Relaxed structures: Ni5Ga3 with Cu on 5 of 15 Ni sites and Al on 4 of 9 Ga sites

The cell and atoms relaxed within their starting symmetry. The learned potential PET-MAD chose the sites of any additives.

The crystal (Al4Cu5Ga5Ni10), relaxed in r2SCAN:
{"group": "Cm", "cell": {"a": 10.719, "b": 6.508, "c": 8.484, "beta": 107.72}, "sites": [["Al", "2a", 0.167, 0, 0.6668], ["Al", "2a", 0.2532, 0.5, 0.9787], ["Al", "2a", 0.4081, 0.5, 0.6826], ["Al", "2a", 0.425, 0, 0.6506], ["Cu", "2a", 0.1672, 0.5, 0.6683], ["Cu", "2a", 0.3343, 0, 0.3326], ["Cu", "2a", 0.4977, 0.5, 0.0008], ["Cu", "4b", 0.4167, 0.2485, 0.1658], ["Ga", "2a", 0.0028, 0.5, 0.9924], ["Ga", "2a", 0.0796, 0.5, 0.3566], ["Ga", "2a", 0.0967, 0, 0.3208], ["Ga", "2a", 0.2361, 0, 0.0123], ["Ga", "2a", 0.3316, 0.5, 0.338], ["Ni", "4b", 0.0824, 0.2456, 0.8305], ["Ni", "4b", 0.1666, 0.2804, 0.1668], ["Ni", "4b", 0.2512, 0.2462, 0.5029], ["Ni", "4b", 0.3335, 0.2232, 0.834], ["Ni", "4b", 0.4999, 0.278, 0.4998]]}
